Relaxed crystal structures

BaRuO4 (Pnma), relaxed in r2SCAN:
{"group": "Pnma", "cell": {"a": 9.167, "b": 5.784, "c": 7.492}, "sites": [["Ba", "4c", 0.1777, 0.25, 0.1575], ["Ru", "4c", 0.0647, 0.25, 0.6806], ["O", "4c", 0.8909, 0.25, 0.5807], ["O", "4c", 0.2124, 0.25, 0.5308], ["O", "8d", 0.0811, 1.0045, 0.8218]]}

BaRuO4 (Pna21), relaxed in r2SCAN:
{"group": "Pna2_1", "cell": {"a": 9.286, "b": 7.412, "c": 5.821}, "sites": [["Ba", "4a", 0.1834, 0.1524, 0], ["Ru", "4a", 0.0511, 0.6837, 0.0443], ["O", "4a", 0.0769, 0.7885, 0.7757], ["O", "4a", 0.08, 0.8484, 0.2648], ["O", "4a", 0.1291, 0.3768, 0.6037], ["O", "4a", 0.1755, 0.5118, 0.1115]]}

BaRuO4 (I41/amd), relaxed in r2SCAN:
{"group": "I4_1/amd", "origin": 2, "cell": {"a": 8.002, "c": 7.08}, "sites": [["Ba", "4a", 0, 0.75, 0.125], ["Ru", "4b", 0, 0.25, 0.375], ["O", "16h", 0, 0.0764, 0.22]]}

Ba3Ru4O16 (P-4), relaxed in r2SCAN:
{"group": "P-4", "cell": {"a": 5.608, "c": 12.688}, "sites": [["Ba", "1b", 0, 0, 0.5], ["Ba", "2g", 0, 0.5, 0.7572], ["Ru", "1a", 0, 0, 0], ["Ru", "1d", 0.5, 0.5, 0.5], ["Ru", "2g", 0, 0.5, 0.2499], ["O", "4h", 0.2121, 0.1235, 0.0815], ["O", "4h", 0.7694, 0.3775, 0.1774], ["O", "4h", 0.8799, 0.7339, 0.327], ["O", "4h", 0.737, 0.6147, 0.5771]]}

BaRuO4 (I41/a), relaxed in r2SCAN:
{"group": "I4_1/a", "origin": 1, "cell": {"a": 5.573, "c": 12.897}, "sites": [["Ba", "4b", 0, 0, 0.5], ["Ru", "4a", 0, 0, 0], ["O", "16f", 0.2379, 0.1157, 0.0762]]}

Ba7Ru8O32 (P-4), relaxed in r2SCAN:
{"group": "P-4", "cell": {"a": 5.588, "c": 25.6}, "sites": [["Ba", "2g", 0, 0.5, 0.879], ["Ba", "2e", 0, 0, 0.2493], ["Ba", "2g", 0, 0.5, 0.3743], ["Ba", "1d", 0.5, 0.5, 0.5], ["Ru", "1a", 0, 0, 0], ["Ru", "2g", 0, 0.5, 0.1244], ["Ru", "2f", 0.5, 0.5, 0.2482], ["Ru", "2g", 0, 0.5, 0.6254], ["Ru", "1b", 0, 0, 0.5], ["O", "4h", 0.2129, 0.1236, 0.0404], ["O", "4h", 0.768, 0.3785, 0.0884], ["O", "4h", 0.8808, 0.7351, 0.1625], ["O", "4h", 0.6151, 0.2617, 0.2101], ["O", "4h", 0.7375, 0.6141, 0.2867], ["O", "4h", 0.2619, 0.8856, 0.3363], ["O", "4h", 0.3852, 0.2381, 0.4128], ["O", "4h", 0.2378, 0.1147, 0.5383]]}

Ba5Ru6O24 (P-1), relaxed in r2SCAN:
{"group": "P-1", "cell": {"a": 7.245, "b": 7.823, "c": 21.878, "alpha": 90.47, "beta": 94.36, "gamma": 91.06}, "sites": [["Ba", "2i", 0.9914, 0.1585, 0.0934], ["Ba", "2i", 0.6855, 0.6599, 0.0766], ["Ba", "2i", 0.6474, 0.3428, 0.2611], ["Ba", "2i", 0.3389, 0.846, 0.2383], ["Ba", "2i", 0.0336, 0.6665, 0.4094], ["Ru", "2i", 0.1827, 0.6688, 0.0621], ["Ru", "2i", 0.4902, 0.1743, 0.0974], ["Ru", "2i", 0.8391, 0.8339, 0.2346], ["Ru", "2i", 0.1503, 0.3351, 0.2711], ["Ru", "2i", 0.5281, 0.6775, 0.4029], ["Ru", "2i", 0.8118, 0.1759, 0.4383], ["O", "2i", 0.0273, 0.5023, 0.0785], ["O", "2i", 0.3206, 0.6262, 0.0002], ["O", "2i", 0.0391, 0.8414, 0.0378], ["O", "2i", 0.3469, 0.7188, 0.1234], ["O", "2i", 0.6347, 0.0075, 0.0774], ["O", "2i", 0.3498, 0.1113, 0.157], ["O", "2i", 0.6339, 0.3412, 0.1315], ["O", "2i", 0.3176, 0.2373, 0.0413], ["O", "2i", 0.6929, 1.0007, 0.2536], ["O", "2i", 0.9668, 0.8786, 0.1701], ["O", "2i", 0.6856, 0.664, 0.2084], ["O", "2i", 0.0106, 0.7803, 0.292], ["O", "2i", 0.3058, 0.503, 0.2547], ["O", "2i", 0.0058, 0.3897, 0.3292], ["O", "2i", 0.2945, 0.1626, 0.2886], ["O", "2i", 0.9868, 0.2909, 0.2086], ["O", "2i", 0.3855, 0.5183, 0.4284], ["O", "2i", 0.6679, 0.6095, 0.3454], ["O", "2i", 0.375, 0.8207, 0.3672], ["O", "2i", 0.6884, 0.7471, 0.4597], ["O", "2i", 0.9456, 0.0128, 0.4142], ["O", "2i", 0.7064, 0.1354, 0.5044], ["O", "2i", 0.954, 0.3517, 0.4602], ["O", "2i", 0.6473, 0.2175, 0.3798]]}

Ba7Ru8O32 (P1), relaxed in r2SCAN:
{"group": "P1", "cell": {"a": 7.254, "b": 15.659, "c": 9.108, "alpha": 89.95, "beta": 126.94, "gamma": 90.99}, "sites": [["Ba", "1a", 0.1708, 0.5785, 0.2771], ["Ba", "1a", 0.8244, 0.3295, 0.2173], ["Ba", "1a", 0.8526, 0.8334, 0.2343], ["Ba", "1a", 0.8172, 0.4211, 0.7156], ["Ba", "1a", 0.8028, 0.9212, 0.7143], ["Ba", "1a", 0.1372, 0.1696, 0.7636], ["Ba", "1a", 0.1602, 0.6689, 0.7747], ["Ru", "1a", 0.296, 0.3344, 0.1844], ["Ru", "1a", 0.3157, 0.8324, 0.1921], ["Ru", "1a", 0.6707, 0.0892, 0.2957], ["Ru", "1a", 0.687, 0.5854, 0.2997], ["Ru", "1a", 0.301, 0.4139, 0.6934], ["Ru", "1a", 0.3004, 0.913, 0.7052], ["Ru", "1a", 0.6602, 0.165, 0.7982], ["Ru", "1a", 0.6906, 0.6647, 0.8097], ["O", "1a", 0.1763, 0.2546, 0.2358], ["O", "1a", 0.2244, 0.7501, 0.2686], ["O", "1a", 0.2994, 0.3119, -0.005], ["O", "1a", 0.3515, 0.7999, 0.0252], ["O", "1a", 0.1027, 0.421, 0.1077], ["O", "1a", 0.0948, 0.9067, 0.0935], ["O", "1a", 0.5857, 0.3609, 0.3641], ["O", "1a", 0.5944, 0.8718, 0.3673], ["O", "1a", 0.7626, 0.0058, 0.2353], ["O", "1a", 0.8006, 0.5019, 0.2486], ["O", "1a", 0.7069, 0.0641, 0.4986], ["O", "1a", 0.6772, 0.5607, 0.4861], ["O", "1a", 0.8672, 0.1755, 0.3767], ["O", "1a", 0.8894, 0.6721, 0.3868], ["O", "1a", 0.3965, 0.1237, 0.1355], ["O", "1a", 0.3979, 0.609, 0.1235], ["O", "1a", 0.1923, 0.4971, 0.7494], ["O", "1a", 0.1999, 0.9974, 0.7662], ["O", "1a", 0.3122, 0.439, 0.5082], ["O", "1a", 0.2975, 0.9311, 0.5134], ["O", "1a", 0.0937, 0.3289, 0.606], ["O", "1a", 0.0877, 0.8299, 0.6235], ["O", "1a", 0.5885, 0.3871, 0.8682], ["O", "1a", 0.5861, 0.8829, 0.8762], ["O", "1a", 0.7809, 0.2474, 0.7468], ["O", "1a", 0.8078, 0.7484, 0.7573], ["O", "1a", 0.6335, 0.1914, 0.972], ["O", "1a", 0.6979, 0.6871, 1.0037], ["O", "1a", 0.847, 0.0804, 0.8654], ["O", "1a", 0.8887, 0.5799, 0.8833], ["O", "1a", 0.378, 0.1439, 0.614], ["O", "1a", 0.4016, 0.6373, 0.6318]]}

Ba7Ru8O32 (P1), relaxed in r2SCAN+U:
{"group": "P1", "cell": {"a": 7.245, "b": 15.682, "c": 9.098, "alpha": 90.01, "beta": 126.93, "gamma": 91.13}, "sites": [["Ba", "1a", 0.1708, 0.5785, 0.2771], ["Ba", "1a", 0.8225, 0.3309, 0.2171], ["Ba", "1a", 0.8551, 0.8329, 0.2365], ["Ba", "1a", 0.8163, 0.4216, 0.7154], ["Ba", "1a", 0.8053, 0.9195, 0.7164], ["Ba", "1a", 0.1354, 0.17, 0.7631], ["Ba", "1a", 0.1604, 0.669, 0.7751], ["Ru", "1a", 0.2938, 0.3343, 0.1844], ["Ru", "1a", 0.3181, 0.8325, 0.1944], ["Ru", "1a", 0.6684, 0.0889, 0.2951], ["Ru", "1a", 0.6866, 0.5857, 0.2993], ["Ru", "1a", 0.2999, 0.4132, 0.6937], ["Ru", "1a", 0.3026, 0.9136, 0.7077], ["Ru", "1a", 0.6569, 0.1644, 0.7964], ["Ru", "1a", 0.6907, 0.6642, 0.8102], ["O", "1a", 0.172, 0.2543, 0.2344], ["O", "1a", 0.2276, 0.7503, 0.2721], ["O", "1a", 0.297, 0.3109, 0.9942], ["O", "1a", 0.3534, 0.7991, 0.0272], ["O", "1a", 0.1017, 0.4213, 0.1069], ["O", "1a", 0.0968, 0.9067, 0.095], ["O", "1a", 0.5851, 0.3607, 0.3646], ["O", "1a", 0.5976, 0.8734, 0.3681], ["O", "1a", 0.7626, 0.0067, 0.2348], ["O", "1a", 0.7991, 0.5021, 0.2472], ["O", "1a", 0.7057, 0.0637, 0.4982], ["O", "1a", 0.678, 0.5606, 0.4866], ["O", "1a", 0.8638, 0.1755, 0.3749], ["O", "1a", 0.8903, 0.6724, 0.3879], ["O", "1a", 0.3942, 0.1232, 0.1364], ["O", "1a", 0.3973, 0.6096, 0.1239], ["O", "1a", 0.1938, 0.4966, 0.7513], ["O", "1a", 0.2002, 0.9986, 0.7666], ["O", "1a", 0.309, 0.4385, 0.5071], ["O", "1a", 0.2988, 0.9314, 0.5149], ["O", "1a", 0.0914, 0.3281, 0.605], ["O", "1a", 0.0895, 0.8301, 0.626], ["O", "1a", 0.5877, 0.3854, 0.8668], ["O", "1a", 0.5886, 0.8834, 0.8791], ["O", "1a", 0.7759, 0.2464, 0.7433], ["O", "1a", 0.8081, 0.7479, 0.7576], ["O", "1a", 0.631, 0.1906, 0.9706], ["O", "1a", 0.6993, 0.6868, 0.0051], ["O", "1a", 0.844, 0.0804, 0.8649], ["O", "1a", 0.8888, 0.5796, 0.8838], ["O", "1a", 0.3749, 0.1437, 0.611], ["O", "1a", 0.4013, 0.6361, 0.6325]]}

Ba7Ru8O32 (P-4), relaxed in r2SCAN:
{"group": "P-4", "cell": {"a": 7.892, "c": 12.852}, "sites": [["Ba", "1c", 0.5, 0.5, 0], ["Ba", "2g", 0, 0.5, 0.498], ["Ba", "4h", 0.2379, 0.2325, 0.2451], ["Ru", "2g", 0, 0.5, 0.004], ["Ru", "1b", 0, 0, 0.5], ["Ru", "1d", 0.5, 0.5, 0.5], ["Ru", "4h", 0.2584, 0.2605, 0.7476], ["O", "4h", 0.1767, 0.9422, 0.577], ["O", "4h", 0.676, 0.4362, 0.5755], ["O", "4h", 0.6702, 0.9398, 0.0719], ["O", "4h", 0.1779, 0.4411, 0.0785], ["O", "4h", 0.0804, 0.3168, 0.6706], ["O", "4h", 0.4369, 0.1976, 0.6739], ["O", "4h", 0.3119, 0.4386, 0.8244], ["O", "4h", 0.1927, 0.0879, 0.8214]]}

Ba7Ru8O32 (P1), relaxed in r2SCAN:
{"group": "P1", "cell": {"a": 7.244, "b": 7.822, "c": 15.028, "alpha": 90.35, "beta": 104.02, "gamma": 90.88}, "sites": [["Ba", "1a", 0.5323, 0.157, 0.6386], ["Ba", "1a", 0.7447, 0.669, 0.1139], ["Ba", "1a", 0.217, 0.656, 0.6121], ["Ba", "1a", 0.4617, 0.8417, 0.3591], ["Ba", "1a", 0.9585, 0.8449, 0.8578], ["Ba", "1a", 0.7725, 0.3385, 0.385], ["Ba", "1a", 0.2743, 0.3416, 0.8873], ["Ru", "1a", 0.2256, 0.673, 0.0952], ["Ru", "1a", 0.7097, 0.667, 0.5952], ["Ru", "1a", 0.5389, 0.1805, 0.1528], ["Ru", "1a", 0.0352, 0.1692, 0.6461], ["Ru", "1a", 0.9596, 0.8256, 0.3493], ["Ru", "1a", 0.4562, 0.8305, 0.85], ["Ru", "1a", 0.2793, 0.3269, 0.4016], ["Ru", "1a", 0.7842, 0.3335, 0.9061], ["O", "1a", 0.0954, 0.5125, 0.1312], ["O", "1a", 0.5656, 0.5014, 0.6222], ["O", "1a", 0.3346, 0.6162, 0.0065], ["O", "1a", 0.8182, 0.6168, 0.5047], ["O", "1a", 0.0549, 0.8245, 0.049], ["O", "1a", 0.5536, 0.8384, 0.5553], ["O", "1a", 0.4196, 0.745, 0.1822], ["O", "1a", 0.907, 0.721, 0.6856], ["O", "1a", 0.6708, 0.0156, 0.1271], ["O", "1a", 0.1713, 0.0028, 0.617], ["O", "1a", 0.4704, 0.1327, 0.254], ["O", "1a", 0.9294, 0.1135, 0.7373], ["O", "1a", 0.6868, 0.3589, 0.1905], ["O", "1a", 0.1977, 0.3378, 0.6936], ["O", "1a", 0.343, 0.2351, 0.0698], ["O", "1a", 0.8345, 0.2291, 0.5608], ["O", "1a", 0.8261, 0.9925, 0.3798], ["O", "1a", 0.3201, 0.9982, 0.8783], ["O", "1a", 0.0586, 0.8622, 0.2556], ["O", "1a", 0.555, 0.8802, 0.7555], ["O", "1a", 0.7882, 0.6599, 0.3081], ["O", "1a", 0.2915, 0.661, 0.8072], ["O", "1a", 0.157, 0.7664, 0.4366], ["O", "1a", 0.6573, 0.7765, 0.9361], ["O", "1a", 0.4246, 0.4954, 0.3778], ["O", "1a", 0.9294, 0.5008, 0.8803], ["O", "1a", 0.1794, 0.3733, 0.4957], ["O", "1a", 0.6696, 0.3861, 0.993], ["O", "1a", 0.4397, 0.1584, 0.4427], ["O", "1a", 0.9389, 0.1619, 0.9329], ["O", "1a", 0.0856, 0.2742, 0.3135], ["O", "1a", 0.5896, 0.2884, 0.8123]]}
